Relaxed structures from a DFT study of F in place of O at the 180° domain wall on (11-20) in R3c LiNbO3

They can include metastable forms and reference structures, such as a clean host or a free molecule. Learned potentials proposed many of the starting structures, and made any amorphous part.

The defect with the wall at one place (FLi44Nb44O131, charge +1), relaxed in r2SCAN+rVV10:
220
Lattice="9.2254 2.9541 0 -9.2254 5.9081 0 4.6119 1.4767 28.1051" pbc="T T T"
O -1.562 2.263 0.289
O 3.052 4.9 0.338
O -6.172 5.211 0.288
O -1.561 7.854 0.337
O 3.152 2.046 0.624
O -1.461 5.003 0.624
Nb 4.099 3.545 1.238
Nb -0.517 6.5 1.243
Nb -2.807 3.52 1.303
Li 0.183 3.577 1.321
Li 7.061 3.583 1.295
Nb -7.424 6.484 1.31
Li -4.422 6.53 1.327
Li 2.441 6.536 1.297
O 5.474 4.985 1.953
O 0.864 7.941 1.951
O 5.452 2.275 2.208
O 0.84 5.229 2.209
O 0.876 1.936 2.257
O -3.735 4.886 2.257
O -1.422 3.398 2.821
O -6.034 6.352 2.818
O 3.187 3.76 2.927
O -1.422 6.716 2.927
O 7.785 3.509 3.165
O 3.171 6.463 3.164
Nb -0.529 2.043 3.83
Li 2.503 2.082 3.822
Nb -5.138 4.994 3.825
Li -2.118 5.039 3.813
Nb 1.778 4.989 3.825
Li 4.771 4.982 3.834
Li 0.157 7.94 3.827
Nb -2.841 7.952 3.829
O 0.885 3.487 4.499
O -3.726 6.441 4.497
O 0.878 0.77 4.728
O -3.736 3.724 4.729
O 5.513 3.389 4.839
O 0.899 6.344 4.839
O 3.201 4.879 5.403
O -1.41 7.834 5.404
O -1.417 2.262 5.474
O -6.029 5.215 5.471
O 3.192 2.014 5.723
O -1.422 4.972 5.719
Nb 1.768 0.579 6.381
Nb -2.845 3.538 6.382
Li 0.167 3.532 6.388
Nb 4.077 3.536 6.38
Li 7.08 3.547 6.375
Li -4.455 6.488 6.38
Nb -0.521 6.488 6.358
Li 2.476 6.494 6.376
O 5.509 4.969 7.046
O 0.896 7.921 7.053
O 5.505 2.243 7.3
O 0.886 5.197 7.298
O 0.894 1.916 7.378
O -3.721 4.873 7.377
O -1.414 3.393 7.95
O 3.206 3.728 8.041
O -6.028 6.347 7.951
O -1.413 6.678 8.035
O 7.813 3.493 8.274
O 3.202 6.442 8.282
Nb -0.536 2.056 8.937
Li 2.46 2.056 8.925
Nb -5.151 5.012 8.938
Li -2.126 4.995 8.939
Nb 1.769 5.006 8.939
Li 4.79 5.03 8.914
Nb -2.802 7.92 8.914
Li 0.187 7.962 8.952
O 0.89 3.487 9.61
O -3.723 6.446 9.611
O 5.52 3.401 9.922
O 10.117 3.732 9.858
O 0.906 6.348 9.94
O 5.507 6.689 9.853
O 3.209 4.864 10.511
O -1.397 7.823 10.495
O 7.801 5.199 10.596
O 3.184 8.156 10.595
O 3.201 2.012 10.82
O -1.414 4.961 10.832
Nb 4.156 3.502 11.388
Li 7.121 3.504 11.488
Li 0.176 3.555 11.5
Li -4.422 6.489 11.521
Nb -0.533 6.475 11.505
Li 2.458 6.474 11.481
Nb 6.397 6.471 11.496
Nb 1.779 9.418 11.5
O 5.484 4.98 12.168
O 0.865 7.942 12.177
O 5.506 2.266 12.399
O 0.885 5.25 12.429
O 0.898 1.925 12.507
O -3.722 4.869 12.509
O -1.423 3.408 13.062
O 3.163 3.695 13.118
O -6.027 6.352 13.051
O -1.459 6.701 13.126
O 7.777 3.513 13.376
O 3.167 6.455 13.371
Li 2.517 2.012 14.001
Nb 1.934 4.867 13.986
Li -2.101 5.047 14.002
Nb 8.728 4.998 14.02
Li 4.878 5.066 14.039
Nb 4.113 7.94 14.026
Nb 6.394 2.07 14.083
Li 0.124 8.001 14.063
O 0.833 3.541 14.713
O -3.776 6.487 14.711
O 5.365 3.418 15
O 9.972 3.745 15.028
F 0.772 6.384 14.977
O 5.364 6.703 15.033
O 3.066 4.881 15.623
O -1.489 7.796 15.596
O 7.681 5.183 15.663
O 3.069 8.133 15.661
O 2.978 2.116 15.946
O -1.618 5.072 15.94
Li 1.291 3.575 16.644
Nb 4.302 3.609 16.648
Li 8.292 3.558 16.611
Li 3.656 6.5 16.63
Nb 6.644 6.536 16.573
Nb 2.021 9.487 16.573
Li -3.429 6.509 16.661
Nb -0.436 6.576 16.791
O 5.26 5.097 17.278
O 0.652 8.036 17.263
O 9.89 4.846 17.535
O 5.281 7.803 17.543
O 5.239 2.241 17.586
O 0.637 5.198 17.555
O 2.924 3.732 18.146
O -1.702 6.676 18.191
O 7.539 6.321 18.258
O 2.932 9.277 18.254
O 7.556 3.614 18.484
O 2.942 6.581 18.495
Li 3.566 2.094 19.155
Nb 6.559 2.227 19.237
Li -1.006 5.011 19.21
Nb 2.019 5.097 19.156
Li 5.946 5.141 19.168
Nb 8.958 5.075 19.16
Nb 4.345 8.039 19.169
Li 1.358 8.051 19.17
O 0.613 3.64 19.817
O -3.994 6.595 19.835
O 0.608 6.352 20.05
O 5.222 3.42 20.062
O 9.831 3.735 20.167
O 5.216 6.694 20.175
O 7.525 5.202 20.732
O 2.914 8.159 20.732
O 2.921 4.876 20.786
O -1.69 7.834 20.797
O 2.917 2.154 21.045
O -1.696 5.109 21.06
Li 1.323 3.583 21.722
Li 8.28 3.599 21.723
Li -3.267 6.523 21.738
Nb -0.266 6.54 21.728
Nb 6.651 6.541 21.725
Li 3.648 6.551 21.704
Nb 2.04 9.499 21.723
Nb 4.298 3.597 21.787
O 5.228 5.103 22.389
O 0.619 8.058 22.383
O 9.841 4.864 22.635
O 5.231 7.817 22.638
O 5.224 2.246 22.689
O 0.614 5.197 22.691
O 2.91 3.733 23.258
O -1.698 6.691 23.257
O 7.545 6.353 23.377
O 2.932 9.309 23.375
O 7.54 3.635 23.602
O 2.929 6.587 23.599
Li 3.65 2.132 24.287
Li 5.939 5.042 24.299
Li -0.969 5.095 24.268
Nb 2.021 5.111 24.297
Nb 8.952 5.083 24.282
Nb -2.569 8.038 24.279
Li 1.31 8.005 24.289
Nb 4.339 8.036 24.28
O 0.647 3.613 24.939
O -3.97 6.571 24.936
O 5.238 3.358 25.172
O 0.63 6.312 25.169
O 9.848 3.725 25.284
O 5.235 6.68 25.284
O 7.547 5.188 25.842
O 2.935 8.14 25.843
O 2.981 4.848 25.888
O -1.63 7.802 25.891
O 7.568 8.045 26.145
O 12.179 5.09 26.152
Li 1.373 3.531 26.811
Li 8.245 3.55 26.778
Nb 11.237 3.599 26.802
Li -3.252 6.488 26.808
Li 3.638 6.503 26.783
Nb 6.624 6.558 26.804
Nb 4.335 3.571 26.867
Nb -0.292 6.526 26.883
O 5.28 5.07 27.477
O 0.667 8.022 27.477
O 5.385 2.219 27.763
O 9.992 4.856 27.812
O 0.771 5.173 27.76
O 5.382 7.811 27.811

The defect with the wall at one place (FLi44Nb44O131, charge +1), relaxed in r2SCAN+rVV10:
220
Lattice="9.2254 2.9541 0 -9.2254 5.9081 0 4.6119 1.4767 28.1051" pbc="T T T"
O -1.563 2.261 0.291
O 3.056 4.897 0.337
O -6.173 5.21 0.29
O -1.557 7.851 0.336
O 3.154 2.046 0.624
O -1.459 5.002 0.624
Nb 4.102 3.542 1.242
Nb -0.515 6.497 1.247
Nb -2.805 3.517 1.303
Li 0.185 3.574 1.323
Li 7.066 3.582 1.297
Nb -7.422 6.48 1.308
Li -4.421 6.527 1.329
Li 2.446 6.535 1.298
O 5.475 4.983 1.954
O 0.865 7.939 1.952
O 5.456 2.273 2.207
O 0.844 5.227 2.209
O 0.881 1.936 2.258
O -3.73 4.886 2.258
O -1.418 3.395 2.82
O -6.03 6.349 2.818
O 3.189 3.757 2.928
O -1.419 6.713 2.928
O 7.79 3.505 3.165
O 3.174 6.459 3.164
Nb -0.524 2.04 3.829
Li 2.504 2.076 3.821
Nb -5.134 4.991 3.824
Li -2.118 5.034 3.813
Nb 1.781 4.987 3.826
Li 4.776 4.983 3.836
Li 0.162 7.941 3.827
Nb -2.839 7.95 3.831
O 0.889 3.487 4.499
O -3.723 6.44 4.498
O 0.884 0.768 4.727
O -3.729 3.722 4.727
O 5.515 3.387 4.839
O 0.901 6.342 4.839
O 3.202 4.878 5.405
O -1.408 7.832 5.407
O -1.41 2.258 5.471
O -6.022 5.21 5.47
O 3.198 2.014 5.721
O -1.416 4.971 5.718
Nb 1.774 0.577 6.382
Nb -2.838 3.535 6.382
Li 0.169 3.526 6.392
Nb 4.079 3.536 6.38
Li 7.087 3.549 6.376
Li -4.456 6.48 6.381
Nb -0.515 6.487 6.357
Li 2.484 6.494 6.381
O 5.516 4.963 7.043
O 0.903 7.916 7.052
O 5.506 2.237 7.302
O 0.888 5.193 7.301
O 0.903 1.913 7.373
O -3.712 4.869 7.372
O -1.405 3.387 7.944
O -6.019 6.341 7.945
O 3.215 3.725 8.046
O -1.403 6.674 8.043
O 7.818 3.481 8.276
O 3.206 6.431 8.284
Nb -0.531 2.049 8.94
Li 2.468 2.047 8.926
Nb -5.145 5.005 8.941
Li -2.115 4.984 8.943
Nb 1.772 5.002 8.939
Li 4.808 5.03 8.906
Nb -2.795 7.91 8.905
Li 0.207 7.958 8.949
O 0.9 3.48 9.607
O -3.713 6.44 9.609
O 10.128 3.722 9.848
O 5.518 6.679 9.844
O 5.528 3.393 9.927
O 0.907 6.336 9.95
O 3.211 4.861 10.528
O -1.401 7.819 10.518
O 7.813 5.195 10.587
O 3.196 8.15 10.584
O 3.219 2.007 10.826
O -1.399 4.961 10.841
Nb 4.173 3.507 11.379
Li 0.155 3.528 11.496
Li 7.142 3.526 11.501
Nb 11 3.528 11.506
Li -4.441 6.469 11.523
Nb -0.529 6.485 11.51
Li 2.473 6.498 11.489
Nb 6.39 6.489 11.503
O 5.504 4.965 12.171
O 0.888 7.924 12.174
O 5.523 2.247 12.414
O 0.908 5.217 12.434
O 0.912 1.928 12.486
O -3.712 4.871 12.486
O -1.397 3.389 13.046
O -6.004 6.324 13.037
O 3.202 3.655 13.141
O -1.417 6.676 13.165
O 7.809 3.494 13.392
O 3.189 6.427 13.391
Nb 1.947 4.823 13.947
Li 2.484 1.933 14.049
Li -2.119 4.983 14.058
Li 4.93 5.042 14.069
Nb 8.696 5.001 14.059
Nb -2.828 7.942 14.069
Nb 4.084 7.935 14.065
Li 0.156 8.001 14.071
O 0.861 3.531 14.733
O -3.758 6.467 14.728
O 10.115 3.768 14.948
F 0.898 6.385 15.01
O 5.505 6.724 14.954
O 5.497 3.401 15.066
O 3.155 4.902 15.623
O -1.408 7.836 15.617
O 7.751 5.237 15.676
O 3.132 8.177 15.673
O 3.157 2.037 15.927
O -1.44 5.008 15.934
Nb 4.106 3.523 16.592
Li 0.161 3.629 16.578
Li 7.105 3.571 16.56
Nb 11.01 3.555 16.642
Li 2.463 6.519 16.581
Nb 6.412 6.511 16.649
Li -4.48 6.55 16.594
Nb -0.598 6.497 16.731
O 0.827 7.947 17.224
O 5.438 5.026 17.254
O 9.95 4.9 17.54
O 0.747 5.266 17.543
O 5.345 7.866 17.55
O 5.329 2.281 17.588
O 3.043 3.721 18.212
O 7.669 6.353 18.187
O 3.049 9.299 18.178
O -1.621 6.649 18.267
O 7.567 3.606 18.506
O 2.955 6.569 18.518
Nb 2.011 5.075 19.148
Li 3.598 2.074 19.188
Nb 6.545 2.199 19.214
Li -0.98 5.006 19.243
Li 5.895 5.076 19.215
Nb 8.917 5.079 19.186
Li 1.322 7.991 19.215
Nb 4.312 8.043 19.187
O 0.633 3.627 19.824
O -3.994 6.586 19.854
O 5.242 3.403 20.095
O 9.843 3.724 20.147
O 0.632 6.33 20.081
O 5.228 6.684 20.157
O 7.529 5.215 20.709
O 2.913 8.17 20.709
O 2.925 4.868 20.803
O -1.688 7.816 20.811
O 2.923 2.151 21.05
O -1.688 5.102 21.065
Li 1.325 3.607 21.73
Li 8.252 3.586 21.719
Nb 11.251 3.61 21.726
Li -3.266 6.548 21.743
Li 3.624 6.546 21.702
Nb -0.276 6.557 21.733
Nb 6.635 6.562 21.731
Nb 4.296 3.608 21.792
O 5.233 5.107 22.397
O 0.623 8.064 22.389
O 9.84 4.865 22.625
O 5.23 7.818 22.629
O 5.214 2.25 22.708
O 0.602 5.203 22.71
O 2.903 3.728 23.27
O -1.704 6.684 23.271
O 7.545 6.347 23.368
O 2.934 9.304 23.365
O 7.542 3.632 23.601
O 2.93 6.586 23.597
Li 3.655 2.131 24.284
Nb 6.653 2.131 24.28
Li 5.942 5.042 24.302
Li -0.961 5.093 24.265
Nb 2.017 5.11 24.292
Nb 8.949 5.081 24.286
Li 1.315 8.005 24.291
Nb 4.336 8.034 24.286
O 0.642 3.61 24.942
O -3.974 6.567 24.94
O 5.24 3.361 25.178
O 0.632 6.317 25.176
O 9.85 3.724 25.28
O 5.237 6.68 25.279
O 7.548 5.188 25.837
O 2.935 8.141 25.837
O 2.975 4.847 25.891
O -1.635 7.801 25.896
O 7.571 8.042 26.144
O 12.181 5.088 26.151
Li 1.373 3.535 26.811
Li 8.239 3.549 26.779
Nb 11.237 3.602 26.807
Li -3.25 6.492 26.81
Li 3.632 6.502 26.783
Nb 6.625 6.56 26.808
Nb 4.333 3.574 26.866
Nb -0.291 6.528 26.881
O 5.28 5.072 27.477
O 0.668 8.024 27.478
O 5.382 2.222 27.766
O 9.995 4.855 27.809
O 0.768 5.174 27.764
O 5.385 7.81 27.809
